Relaxed structures from a DFT study of the Rh2Si-terminated MnP-type RhSi(101) / 2.6 O atoms per nm² / Rh2Si-terminated MnP-type RhSi(101) junction

They can include metastable forms and reference structures, such as a clean host or a free molecule. Learned potentials proposed many of the starting structures, and made any amorphous part.

The stack (O2Rh71Si71), relaxed in r2SCAN under constraints:
144
Lattice="8.9985 0 0 -3.1828 8.7059 0 0 0 37" pbc="T T F"
Rh 1.142 2.062 6.517
Rh 5.627 2.057 6.5
Rh 0.081 4.964 6.517
Rh 4.566 4.959 6.5
Rh -0.98 7.866 6.517
Rh 3.505 7.861 6.5
Si 7.887 2.883 6.746
Si 6.826 5.785 6.746
Si 5.765 8.687 6.746
Si 3.404 1.244 7.222
Si 2.343 4.146 7.222
Si 1.282 7.048 7.222
Si 5.704 0.441 8.284
Si 4.643 3.342 8.284
Si 3.582 6.244 8.284
Si 0.16 1.703 8.76
Si -0.901 4.605 8.76
Si -1.962 7.507 8.76
Rh 2.42 2.53 9.007
Rh 6.906 2.525 8.989
Rh 1.36 5.432 9.007
Rh 5.845 5.427 8.989
Rh 0.299 8.334 9.007
Rh 4.784 8.329 8.989
Rh 1.105 0.404 10.685
Rh 5.619 0.409 10.702
Rh 0.044 3.306 10.685
Rh 4.558 3.311 10.702
Rh -1.017 6.208 10.685
Rh 3.497 6.213 10.702
Si 3.365 1.23 10.931
Si 2.305 4.132 10.931
Si 1.244 7.034 10.931
Si 6.82 2.493 11.407
Si 5.759 5.395 11.407
Si 4.698 8.297 11.407
Si 0.121 1.685 12.467
Si -0.91 4.61 12.457
Si -2.015 7.478 12.484
Si 4.636 0.059 12.941
Si 3.607 2.953 12.943
Si 2.521 5.846 12.96
Rh 2.357 0.867 13.175
Rh 6.903 0.875 13.177
Rh 1.359 3.727 13.165
Rh 5.88 3.793 13.179
Rh 0.267 6.718 13.162
Rh 4.779 6.694 13.181
Rh 4.51 1.637 14.841
Rh -0.92 4.664 14.801
Rh -0.01 1.684 14.901
Rh 3.51 4.532 14.916
Rh -2.083 7.406 14.908
Rh 2.404 7.462 14.868
Si 6.748 2.477 15.073
Si 4.661 8.253 15.093
Si 2.272 0.835 15.588
Si 1.255 3.759 15.584
Si 5.712 5.101 15.59
Si 0.183 6.67 15.589
O 6.592 3.745 16.242
Si 4.581 0.046 16.661
Si 3.541 2.951 16.676
Si 2.551 5.852 16.674
Si 8.032 1.36 17.14
Si 5.895 7.35 17.095
O 5.669 5.703 17.2
Rh 0.333 5.076 17.346
Rh 5.728 2.041 17.384
Rh 1.293 2.142 17.386
Rh -0.812 7.94 17.405
Rh 3.615 8.037 17.368
Rh 8.989 0.003 19.06
Rh 7.92 2.781 19.103
Rh 3.446 2.965 19.062
Rh 2.454 5.845 19.069
Rh 6.793 5.773 19.087
Rh 1.319 8.675 19.09
Si 2.265 0.84 19.306
Si 1.158 3.747 19.287
Si 0.115 6.59 19.277
Si 5.668 2.102 19.772
Si 4.616 4.96 19.821
Si 3.6 7.879 19.774
Si 6.935 4.153 20.801
Si 5.884 7.075 20.827
Si 8.002 1.277 20.867
Si 2.44 2.552 21.317
Si 1.413 5.437 21.311
Si 0.341 8.336 21.304
Rh 1.27 0.458 21.54
Rh -0.846 6.25 21.513
Rh 5.787 0.461 21.566
Rh 4.697 3.342 21.594
Rh 0.206 3.381 21.558
Rh 3.649 6.286 21.602
Rh 3.401 1.223 23.245
Rh 2.343 4.145 23.25
Rh 6.857 4.153 23.246
Rh 1.27 7.047 23.242
Rh 7.924 1.247 23.264
Rh 5.813 7.048 23.252
Si 5.665 2.065 23.485
Si 4.609 4.969 23.485
Si 3.547 7.871 23.49
Si -0.941 6.227 23.948
Si 1.184 0.425 23.958
Si 0.12 3.334 23.962
Si 2.42 2.524 25.021
Si 1.359 5.426 25.021
Si 0.298 8.328 25.021
Si 6.936 0.885 25.497
Si 5.875 3.787 25.497
Si 4.814 6.689 25.497
Rh 0.197 1.712 25.743
Rh 4.683 1.706 25.726
Rh -0.863 4.614 25.743
Rh 3.622 4.608 25.726
Rh -1.924 7.515 25.743
Rh 2.561 7.51 25.726
Rh 2.335 2.493 27.439
Rh 6.82 2.488 27.421
Rh 1.274 5.395 27.439
Rh 5.759 5.39 27.421
Rh 0.213 8.297 27.439
Rh 4.698 8.292 27.421
Si 1.142 0.412 27.668
Si 0.082 3.314 27.668
Si -0.979 6.216 27.668
Si 4.597 1.675 28.144
Si 3.536 4.577 28.144
Si 2.475 7.479 28.144
Si 6.897 0.871 29.206
Si 5.836 3.773 29.206
Si 4.776 6.675 29.206
Si 1.353 2.134 29.682
Si 0.292 5.036 29.682
Si -0.768 7.938 29.682
Rh 0.161 0.053 29.911
Rh 4.675 0.059 29.928
Rh -0.9 2.955 29.911
Rh 3.614 2.96 29.928
Rh -1.961 5.857 29.911
Rh 2.553 5.862 29.928

The stack (O2Rh71Si71), relaxed in r2SCAN under constraints:
144
Lattice="8.9985 0 0 -3.1828 8.7059 0 0 0 37" pbc="T T F"
Rh 1.142 2.062 6.517
Rh 5.627 2.057 6.5
Rh 0.081 4.964 6.517
Rh 4.566 4.959 6.5
Rh -0.98 7.866 6.517
Rh 3.505 7.861 6.5
Si 7.887 2.883 6.746
Si 6.826 5.785 6.746
Si 5.765 8.687 6.746
Si 3.404 1.244 7.222
Si 2.343 4.146 7.222
Si 1.282 7.048 7.222
Si 5.704 0.441 8.284
Si 4.643 3.342 8.284
Si 3.582 6.244 8.284
Si 0.16 1.703 8.76
Si -0.901 4.605 8.76
Si -1.962 7.507 8.76
Rh 2.42 2.53 9.007
Rh 6.906 2.525 8.989
Rh 1.36 5.432 9.007
Rh 5.845 5.427 8.989
Rh 0.299 8.334 9.007
Rh 4.784 8.329 8.989
Rh 1.105 0.404 10.685
Rh 5.619 0.409 10.702
Rh 0.044 3.306 10.685
Rh 4.558 3.311 10.702
Rh -1.017 6.208 10.685
Rh 3.497 6.213 10.702
Si 3.365 1.23 10.931
Si 2.305 4.132 10.931
Si 1.244 7.034 10.931
Si 6.82 2.493 11.407
Si 5.759 5.395 11.407
Si 4.698 8.297 11.407
Si 0.116 1.693 12.458
Si -0.935 4.593 12.479
Si -1.992 7.491 12.481
Si 4.647 0.058 12.956
Si 3.582 2.959 12.962
Si 2.539 5.853 12.974
Rh 2.372 0.861 13.142
Rh 6.915 0.852 13.164
Rh 1.321 3.778 13.153
Rh 5.844 3.788 13.205
Rh 0.274 6.676 13.177
Rh 4.797 6.714 13.195
Rh 4.538 1.638 14.78
Rh -0.015 1.682 14.837
Rh 3.482 4.581 14.799
Rh -0.969 4.558 14.903
Rh -2.055 7.456 14.909
Rh 2.413 7.488 14.875
Si 6.758 2.509 15.13
Si 5.749 5.35 15.142
Si 4.683 8.306 15.143
Si 2.361 0.833 15.521
Si 1.304 3.708 15.574
Si 0.212 6.633 15.613
Si 2.553 5.864 16.627
Si 4.616 0.108 16.675
Si 8.073 1.348 17.166
Rh 1.332 1.982 17.237
Si 7.027 4.201 17.169
Si 5.981 7.141 17.184
Rh 5.845 2.066 17.364
Rh 0.382 5.044 17.41
Rh 4.786 5.149 17.376
Rh -0.735 7.944 17.402
Rh 3.722 7.966 17.384
O 3.41 2.998 17.494
Si 2.373 3.706 18.522
Rh 0.079 0.072 19.087
Rh -1.029 2.951 19.104
Rh -2.003 5.796 19.09
Rh 2.511 5.89 19.115
Rh 1.407 8.702 19.117
Si 2.325 0.879 19.315
Si 0.237 6.604 19.333
Si 5.768 2.132 19.783
O 2.555 2.586 19.812
Si 4.766 5.041 19.834
Si 3.691 7.968 19.823
Si 8.116 1.377 20.895
Si 7.072 4.213 20.915
Si 6.01 7.142 20.862
Si 1.538 5.443 21.321
Si 0.425 8.418 21.332
Si 2.554 2.647 21.531
Rh 1.347 0.536 21.628
Rh 5.887 0.544 21.61
Rh 4.89 3.444 21.637
Rh -0.716 6.281 21.586
Rh 3.785 6.333 21.617
Rh 0.267 3.421 21.723
Rh 3.546 1.302 23.299
Rh 8.045 1.262 23.335
Rh 2.475 4.242 23.315
Rh 1.405 7.101 23.287
Rh 5.93 7.111 23.317
Rh 6.978 4.27 23.357
Si 5.814 2.146 23.544
Si 4.729 5.043 23.548
Si 3.655 7.923 23.528
Si 1.317 0.497 24.026
Si -0.8 6.308 24.015
Si 0.23 3.396 24.051
Si 2.554 2.598 25.088
Si 1.493 5.5 25.088
Si 0.432 8.402 25.088
Si 7.069 0.959 25.564
Si 6.008 3.861 25.564
Si 4.947 6.763 25.564
Rh 0.331 1.786 25.81
Rh 4.816 1.78 25.793
Rh -0.73 4.688 25.81
Rh 3.755 4.682 25.793
Rh -1.791 7.59 25.81
Rh 2.694 7.584 25.793
Rh 2.468 2.567 27.505
Rh 6.953 2.562 27.488
Rh 1.407 5.469 27.505
Rh 5.892 5.464 27.488
Rh 0.346 8.371 27.505
Rh 4.831 8.366 27.488
Si 1.276 0.486 27.734
Si 0.215 3.388 27.734
Si -0.846 6.29 27.734
Si 4.73 1.749 28.21
Si 3.669 4.651 28.21
Si 2.608 7.553 28.21
Si 7.031 0.945 29.272
Si 5.97 3.847 29.272
Si 4.909 6.749 29.272
Si 1.487 2.208 29.748
Si 0.426 5.11 29.748
Si -0.635 8.012 29.748
Rh 0.294 0.127 29.977
Rh 4.808 0.133 29.995
Rh -0.767 3.029 29.977
Rh 3.747 3.035 29.995
Rh -1.827 5.931 29.977
Rh 2.686 5.937 29.995

The stack (O2Rh71Si71), relaxed in r2SCAN under constraints:
144
Lattice="8.9985 0 0 -3.1828 8.7059 0 0 0 37" pbc="T T F"
Rh 1.142 2.062 6.517
Rh 5.627 2.057 6.5
Rh 0.081 4.964 6.517
Rh 4.566 4.959 6.5
Rh -0.98 7.866 6.517
Rh 3.505 7.861 6.5
Si 7.887 2.883 6.746
Si 6.826 5.785 6.746
Si 5.765 8.687 6.746
Si 3.404 1.244 7.222
Si 2.343 4.146 7.222
Si 1.282 7.048 7.222
Si 5.704 0.441 8.284
Si 4.643 3.342 8.284
Si 3.582 6.244 8.284
Si 0.16 1.703 8.76
Si -0.901 4.605 8.76
Si -1.962 7.507 8.76
Rh 2.42 2.53 9.007
Rh 6.906 2.525 8.989
Rh 1.36 5.432 9.007
Rh 5.845 5.427 8.989
Rh 0.299 8.334 9.007
Rh 4.784 8.329 8.989
Rh 1.105 0.404 10.685
Rh 5.619 0.409 10.702
Rh 0.044 3.306 10.685
Rh 4.558 3.311 10.702
Rh -1.017 6.208 10.685
Rh 3.497 6.213 10.702
Si 3.365 1.23 10.931
Si 2.305 4.132 10.931
Si 1.244 7.034 10.931
Si 6.82 2.493 11.407
Si 5.759 5.395 11.407
Si 4.698 8.297 11.407
Si 0.138 1.697 12.438
Si -0.911 4.587 12.483
Si -1.966 7.512 12.492
Si 2.551 5.86 12.942
Si 4.624 0.06 12.993
Si 3.601 2.948 12.966
Rh 2.411 0.869 13.177
Rh 6.85 0.861 13.169
Rh 1.361 3.773 13.168
Rh 5.872 3.759 13.185
Rh 0.278 6.664 13.186
Rh 4.813 6.743 13.172
Rh -0.033 1.714 14.723
Rh 3.579 4.64 14.72
Rh 4.526 1.634 14.904
Rh -0.95 4.49 14.896
Rh -2.022 7.448 14.931
Rh 2.422 7.427 14.889
Si 6.734 2.451 15.111
Si 5.821 5.339 15.103
Si 4.693 8.276 15.089
Si 1.556 3.593 15.59
Si 0.249 6.571 15.604
Si 1.832 0.881 16.069
O 2.614 2.359 16.289
Si 2.584 5.684 16.639
Si 4.659 0.015 16.677
O 0.396 1.501 16.827
Si 7.074 4.121 17.118
Si 6.04 7.009 17.133
Rh 4.838 5.033 17.332
Rh 5.945 2.009 17.351
Rh 0.387 4.92 17.36
Rh -0.687 7.812 17.426
Rh 3.781 7.805 17.367
Si 8.026 1.142 17.662
Rh 3.411 2.748 19.085
Rh -1.045 2.984 19.116
Rh -2.007 5.692 19.096
Rh 2.513 5.677 19.073
Rh 1.449 8.612 19.086
Rh -3.041 8.385 19.152
Si 1.246 3.627 19.302
Si 0.262 6.498 19.326
Si 2.353 0.662 19.355
Si 4.734 4.853 19.73
Si 5.764 1.991 19.783
Si 3.66 7.749 19.825
Si 8.137 1.192 20.804
Si 6.999 4.126 20.929
Si 5.996 6.887 20.941
Si 2.515 2.423 21.304
Si 1.512 5.322 21.33
Si 0.455 8.235 21.341
Rh 1.375 0.315 21.589
Rh 5.886 0.379 21.568
Rh 0.284 3.278 21.583
Rh 4.789 3.27 21.568
Rh 3.772 6.117 21.592
Rh -0.734 6.153 21.594
Rh 3.509 1.138 23.263
Rh 8.022 1.144 23.269
Rh 2.444 4.022 23.269
Rh 6.949 4.044 23.298
Rh 1.4 6.938 23.265
Rh 5.901 6.922 23.305
Si 5.772 1.954 23.502
Si 4.696 4.851 23.525
Si 3.655 7.771 23.498
Si 1.283 0.322 23.991
Si 0.225 3.216 23.991
Si -0.823 6.126 24
Si 2.526 2.416 25.049
Si 1.465 5.318 25.049
Si 0.405 8.22 25.049
Si 7.042 0.777 25.525
Si 5.981 3.679 25.525
Si 4.92 6.581 25.525
Rh 0.304 1.604 25.772
Rh 4.789 1.598 25.754
Rh -0.757 4.506 25.772
Rh 3.728 4.5 25.754
Rh -1.818 7.408 25.772
Rh 2.667 7.402 25.754
Rh 6.926 2.38 27.45
Rh 5.865 5.282 27.45
Rh 4.804 8.184 27.45
Rh 2.441 2.385 27.467
Rh 1.38 5.287 27.467
Rh 0.319 8.189 27.467
Si 1.249 0.304 27.696
Si 0.188 3.206 27.696
Si -0.873 6.108 27.696
Si 4.703 1.567 28.172
Si 3.642 4.469 28.172
Si 2.581 7.371 28.172
Si 7.004 0.763 29.234
Si 5.943 3.665 29.234
Si 4.882 6.567 29.234
Si 1.46 2.026 29.71
Si 0.399 4.928 29.71
Si -0.662 7.83 29.71
Rh -0.794 2.847 29.939
Rh -1.855 5.749 29.939
Rh -2.916 8.651 29.939
Rh 3.72 2.853 29.956
Rh 2.659 5.755 29.956
Rh 1.598 8.656 29.956

The stack (O2Rh71Si71), relaxed in r2SCAN under constraints:
144
Lattice="8.9985 0 0 -3.1828 8.7059 0 0 0 37" pbc="T T F"
Rh 1.142 2.062 6.517
Rh 5.627 2.057 6.5
Rh 0.081 4.964 6.517
Rh 4.566 4.959 6.5
Rh -0.98 7.866 6.517
Rh 3.505 7.861 6.5
Si 7.887 2.883 6.746
Si 6.826 5.785 6.746
Si 5.765 8.687 6.746
Si 3.404 1.244 7.222
Si 2.343 4.146 7.222
Si 1.282 7.048 7.222
Si 5.704 0.441 8.284
Si 4.643 3.342 8.284
Si 3.582 6.244 8.284
Si 0.16 1.703 8.76
Si -0.901 4.605 8.76
Si -1.962 7.507 8.76
Rh 2.42 2.53 9.007
Rh 6.906 2.525 8.989
Rh 1.36 5.432 9.007
Rh 5.845 5.427 8.989
Rh 0.299 8.334 9.007
Rh 4.784 8.329 8.989
Rh 1.105 0.404 10.685
Rh 5.619 0.409 10.702
Rh 0.044 3.306 10.685
Rh 4.558 3.311 10.702
Rh -1.017 6.208 10.685
Rh 3.497 6.213 10.702
Si 3.365 1.23 10.931
Si 2.305 4.132 10.931
Si 1.244 7.034 10.931
Si 6.82 2.493 11.407
Si 5.759 5.395 11.407
Si 4.698 8.297 11.407
Si -0.896 4.597 12.447
Si 0.107 1.681 12.483
Si -1.991 7.515 12.467
Si 3.617 2.949 12.941
Si 4.656 0.075 12.994
Si 2.522 5.832 12.992
Rh 1.336 3.689 13.116
Rh 2.374 0.903 13.156
Rh 6.914 0.882 13.206
Rh 5.886 3.72 13.185
Rh 0.268 6.718 13.174
Rh 4.761 6.751 13.202
Rh 3.471 4.493 14.721
Rh 4.509 1.644 14.829
Rh -0.876 4.514 14.78
Si 5.9 5.426 14.828
Rh -0.01 1.72 14.924
Rh 2.398 7.423 14.928
Rh -2.037 7.59 14.86
Si 6.709 2.564 15.221
Si 4.657 8.294 15.182
Si 2.331 0.987 15.643
Si 1.333 3.675 15.551
Si 0.176 6.631 15.623
O 5.893 5.431 16.559
Si 4.566 0.106 16.683
Si 2.586 5.856 16.846
O 3.691 4.558 16.917
Si 5.95 7.129 17.138
Si 8.038 1.415 17.195
Rh 1.248 2.142 17.444
Rh 5.8 2.057 17.403
Rh 0.44 4.995 17.359
Rh -0.826 7.939 17.427
Rh 3.672 7.979 17.396
Si 5.206 4.265 17.649
Rh 4.505 0.002 19.128
Rh 5.797 8.69 19.121
Rh 3.433 2.943 19.2
Rh 7.914 2.859 19.168
Rh 2.342 5.937 19.241
Rh 6.74 5.853 19.191
Si 2.242 0.849 19.333
Si 0.035 6.631 19.326
Si 1.171 3.745 19.367
Si 5.691 2.088 19.839
Si 3.591 7.929 19.822
Si 4.581 5.01 19.957
Si 8.032 1.31 20.911
Si 6.954 4.195 20.9
Si 5.888 7.127 20.95
Si 2.471 2.58 21.385
Si 1.392 5.474 21.426
Si 0.355 8.364 21.37
Rh 1.287 0.492 21.611
Rh 5.799 0.486 21.639
Rh 0.219 3.401 21.641
Rh -0.843 6.293 21.643
Rh 4.741 3.363 21.672
Rh 3.65 6.359 21.686
Rh 3.423 1.262 23.321
Rh 7.945 1.28 23.338
Rh 2.371 4.174 23.33
Rh 6.882 4.18 23.342
Rh 1.295 7.094 23.337
Rh 5.817 7.096 23.352
Si 5.689 2.095 23.568
Si 4.633 5.004 23.562
Si 3.559 7.92 23.584
Si 1.208 0.467 24.038
Si 0.142 3.368 24.046
Si -0.919 6.268 24.047
Si 2.444 2.563 25.108
Si 1.383 5.465 25.108
Si 0.322 8.367 25.108
Si 6.959 0.924 25.584
Si 5.898 3.826 25.584
Si 4.837 6.728 25.584
Rh 4.706 1.745 25.813
Rh 0.221 1.75 25.83
Rh 3.645 4.647 25.813
Rh -0.84 4.652 25.83
Rh 2.584 7.549 25.813
Rh -1.901 7.554 25.83
Rh 2.358 2.532 27.525
Rh 6.843 2.527 27.508
Rh 1.297 5.434 27.525
Rh 5.782 5.429 27.508
Rh 0.236 8.336 27.525
Rh 4.721 8.331 27.508
Si 1.166 0.451 27.754
Si 0.105 3.353 27.754
Si -0.956 6.255 27.754
Si 4.621 1.714 28.23
Si 3.56 4.616 28.23
Si 2.499 7.518 28.23
Si 6.921 0.91 29.292
Si 5.86 3.812 29.292
Si 4.799 6.714 29.292
Si 1.377 2.173 29.768
Si 0.316 5.075 29.768
Si -0.745 7.977 29.768
Rh 0.185 0.092 29.997
Rh 4.698 0.097 30.015
Rh -0.876 2.994 29.997
Rh 3.637 2.999 30.015
Rh -1.937 5.896 29.997
Rh 2.576 5.901 30.015

The stack (O2Rh70Si70), relaxed in r2SCAN under constraints:
142
Lattice="8.9985 0 0 -3.1828 8.7059 0 0 0 37" pbc="T T F"
Rh 1.142 2.062 6.517
Rh 5.627 2.057 6.5
Rh 0.081 4.964 6.517
Rh 4.566 4.959 6.5
Rh -0.98 7.866 6.517
Rh 3.505 7.861 6.5
Si 7.887 2.883 6.746
Si 6.826 5.785 6.746
Si 5.765 8.687 6.746
Si 3.404 1.244 7.222
Si 2.343 4.146 7.222
Si 1.282 7.048 7.222
Si 5.704 0.441 8.284
Si 4.643 3.342 8.284
Si 3.582 6.244 8.284
Si 0.16 1.703 8.76
Si -0.901 4.605 8.76
Si -1.962 7.507 8.76
Rh 2.42 2.53 9.007
Rh 6.906 2.525 8.989
Rh 1.36 5.432 9.007
Rh 5.845 5.427 8.989
Rh 0.299 8.334 9.007
Rh 4.784 8.329 8.989
Rh 1.105 0.404 10.685
Rh 5.619 0.409 10.702
Rh 0.044 3.306 10.685
Rh 4.558 3.311 10.702
Rh -1.017 6.208 10.685
Rh 3.497 6.213 10.702
Si 3.365 1.23 10.931
Si 2.305 4.132 10.931
Si 1.244 7.034 10.931
Si 6.82 2.493 11.407
Si 5.759 5.395 11.407
Si 4.698 8.297 11.407
Si 0.129 1.706 12.479
Si -0.931 4.595 12.479
Si -1.989 7.483 12.481
Si 4.649 0.068 12.935
Si 3.568 2.931 12.922
Si 2.53 5.864 12.965
Rh 2.358 0.851 13.178
Rh 6.916 0.934 13.184
Rh 1.335 3.788 13.177
Rh 5.834 3.758 13.155
Rh 0.286 6.686 13.187
Rh 4.807 6.665 13.19
Rh 4.503 1.642 14.844
Rh 3.534 4.495 14.807
Rh -0.995 4.563 14.812
Rh 2.474 7.576 14.81
Rh 0.027 1.767 14.896
Rh -2.035 7.35 14.902
Si 6.745 2.549 15.136
Si 5.766 5.306 15.128
Si 4.767 8.33 15.107
Si 2.269 0.86 15.581
Si 1.23 3.883 15.663
Si 0.264 6.605 15.659
Si 2.834 5.972 16.518
Si 3.522 2.945 16.65
Si 4.659 0.028 16.682
O 1.201 5.419 16.693
Si 8.059 1.427 17.099
Si 5.994 7.058 17.125
Rh 5.79 2.148 17.296
Rh 4.751 4.94 17.324
Rh -0.755 8.041 17.302
Rh 1.332 2.204 17.364
Rh 3.711 7.971 17.362
Rh 0.064 0.016 18.999
Rh 4.621 0.065 19.094
Rh -1.028 2.812 19.059
Rh 3.516 2.856 19.054
Rh 6.771 5.876 19.106
Si 2.33 0.751 19.275
Si 1.202 3.701 19.256
O 1.392 5.344 19.438
Si 5.734 2.117 19.729
Si 4.644 4.988 19.716
Si 3.625 7.866 19.741
Si 8.098 1.294 20.816
Si 7.019 4.208 20.771
Si 5.946 7.128 20.83
Si 1.49 5.57 21.112
Si 0.443 8.318 21.232
Si 2.492 2.591 21.265
Rh 1.359 0.448 21.511
Rh 0.241 3.449 21.536
Rh 4.774 3.408 21.544
Rh 3.746 6.302 21.53
Rh 5.875 0.497 21.555
Rh -0.777 6.279 21.564
Rh 3.49 1.264 23.192
Rh 8.023 1.282 23.235
Rh 2.421 4.204 23.194
Rh 6.944 4.163 23.229
Rh 1.373 7.077 23.209
Rh 5.883 7.12 23.249
Si 5.746 2.098 23.433
Si 4.698 5.012 23.445
Si 3.626 7.91 23.45
Si 1.287 0.473 23.923
Si 0.22 3.384 23.923
Si -0.85 6.267 23.916
Si 2.521 2.571 24.983
Si 1.46 5.473 24.983
Si 0.399 8.375 24.983
Si 7.037 0.932 25.459
Si 5.976 3.834 25.459
Si 4.915 6.736 25.459
Rh 0.298 1.759 25.706
Rh 4.784 1.754 25.688
Rh -0.763 4.661 25.706
Rh 3.723 4.656 25.688
Rh -1.823 7.563 25.706
Rh 2.662 7.558 25.688
Rh 2.436 2.54 27.401
Rh 6.921 2.535 27.384
Rh 1.375 5.442 27.401
Rh 5.86 5.437 27.384
Rh 0.314 8.344 27.401
Rh 4.799 8.339 27.384
Si 1.243 0.459 27.63
Si 0.182 3.361 27.63
Si -0.878 6.263 27.63
Si 4.698 1.722 28.106
Si 3.637 4.624 28.106
Si 2.576 7.526 28.106
Si 6.998 0.918 29.168
Si 5.937 3.82 29.168
Si 4.877 6.722 29.168
Si 1.454 2.181 29.644
Si 0.393 5.083 29.644
Si -0.668 7.985 29.644
Rh 0.262 0.101 29.873
Rh 4.776 0.106 29.89
Rh -0.799 3.003 29.873
Rh 3.715 3.008 29.89
Rh -1.86 5.905 29.873
Rh 2.654 5.91 29.89

The stack (O2Rh71Si71), relaxed in r2SCAN under constraints:
144
Lattice="8.9985 0 0 -3.1828 8.7059 0 0 0 37" pbc="T T F"
Rh 1.142 2.062 6.517
Rh 5.627 2.057 6.5
Rh 0.081 4.964 6.517
Rh 4.566 4.959 6.5
Rh -0.98 7.866 6.517
Rh 3.505 7.861 6.5
Si 7.887 2.883 6.746
Si 6.826 5.785 6.746
Si 5.765 8.687 6.746
Si 3.404 1.244 7.222
Si 2.343 4.146 7.222
Si 1.282 7.048 7.222
Si 5.704 0.441 8.284
Si 4.643 3.342 8.284
Si 3.582 6.244 8.284
Si 0.16 1.703 8.76
Si -0.901 4.605 8.76
Si -1.962 7.507 8.76
Rh 2.42 2.53 9.007
Rh 6.906 2.525 8.989
Rh 1.36 5.432 9.007
Rh 5.845 5.427 8.989
Rh 0.299 8.334 9.007
Rh 4.784 8.329 8.989
Rh 1.105 0.404 10.685
Rh 5.619 0.409 10.702
Rh 0.044 3.306 10.685
Rh 4.558 3.311 10.702
Rh -1.017 6.208 10.685
Rh 3.497 6.213 10.702
Si 3.365 1.23 10.931
Si 2.305 4.132 10.931
Si 1.244 7.034 10.931
Si 6.82 2.493 11.407
Si 5.759 5.395 11.407
Si 4.698 8.297 11.407
Si -0.953 4.585 12.4
Si 0.127 1.701 12.481
Si -1.996 7.487 12.485
Si 3.586 2.922 12.928
Si 4.666 0.081 12.952
Si 2.514 5.859 12.968
Rh 5.807 3.753 13.123
Rh 2.367 0.857 13.198
Rh 6.929 0.905 13.211
Rh 1.364 3.746 13.172
Rh 0.28 6.735 13.183
Rh 4.797 6.689 13.217
Rh -1.129 4.515 14.667
Rh 4.53 1.642 14.873
Rh 0.059 1.82 14.908
Rh 3.535 4.506 14.857
Rh -1.984 7.372 14.911
Rh 2.467 7.555 14.89
Si 5.767 5.336 15.126
Si 4.798 8.362 15.148
Si 6.741 2.526 15.15
Si 2.304 0.845 15.628
Si 1.353 3.774 15.664
Si 0.293 6.712 15.668
O 0.261 5.038 15.995
Si 3.081 6.026 16.555
Si 4.706 0.086 16.732
Si 3.626 2.959 16.713
Si 8.143 1.501 17.153
Si 6.057 7.07 17.176
Rh 5.843 2.144 17.379
Rh 1.419 2.17 17.428
Rh 4.959 4.931 17.363
O 1.809 5.594 17.444
Rh -0.704 7.978 17.423
Rh 3.818 8.1 17.412
Rh 4.654 0.026 19.144
Rh 0.137 0.065 19.112
Rh -0.917 2.877 19.141
Rh 3.58 2.998 19.128
Rh -2.024 5.956 19.147
Rh 2.511 5.864 19.271
Si 2.403 0.887 19.357
Si 1.309 3.729 19.389
Si 0.22 6.72 19.39
Si 5.836 2.182 19.811
Si 4.837 5.012 19.834
Si 3.751 7.987 19.857
Si 8.175 1.353 20.908
Si 7.114 4.259 20.858
Si 6.047 7.172 20.91
Si 2.61 2.615 21.387
Si 1.557 5.515 21.418
Si 0.497 8.418 21.392
Rh 1.428 0.531 21.62
Rh 5.934 0.565 21.625
Rh 0.356 3.444 21.64
Rh 4.871 3.429 21.636
Rh -0.691 6.333 21.641
Rh 3.843 6.339 21.632
Rh 3.565 1.316 23.315
Rh 8.083 1.32 23.329
Rh 2.512 4.22 23.319
Rh 7.02 4.222 23.32
Rh 1.454 7.127 23.319
Rh 5.96 7.133 23.334
Si 3.709 7.95 23.548
Si 5.83 2.147 23.553
Si 4.776 5.045 23.552
Si 1.345 0.505 24.032
Si 0.283 3.409 24.04
Si -0.778 6.307 24.039
Si 2.586 2.604 25.095
Si 1.525 5.506 25.095
Si 0.464 8.408 25.095
Si 7.102 0.965 25.571
Si 6.041 3.867 25.571
Si 4.98 6.769 25.571
Rh 0.363 1.791 25.817
Rh 4.849 1.786 25.8
Rh -0.698 4.693 25.817
Rh 3.788 4.688 25.8
Rh -1.758 7.595 25.817
Rh 2.727 7.59 25.8
Rh 2.501 2.573 27.512
Rh 6.986 2.567 27.495
Rh 1.44 5.475 27.512
Rh 5.925 5.469 27.495
Rh 0.379 8.377 27.512
Rh 4.864 8.371 27.495
Si 1.308 0.492 27.741
Si 0.247 3.394 27.741
Si -0.813 6.296 27.741
Si 4.763 1.755 28.217
Si 3.702 4.657 28.217
Si 2.641 7.559 28.217
Si 7.063 0.951 29.279
Si 6.002 3.853 29.279
Si 4.942 6.755 29.279
Si 1.519 2.214 29.755
Si 0.458 5.116 29.755
Si -0.603 8.018 29.755
Rh 0.327 0.133 29.984
Rh 4.841 0.138 30.002
Rh -0.734 3.035 29.984
Rh 3.78 3.04 30.002
Rh -1.795 5.937 29.984
Rh 2.719 5.942 30.002
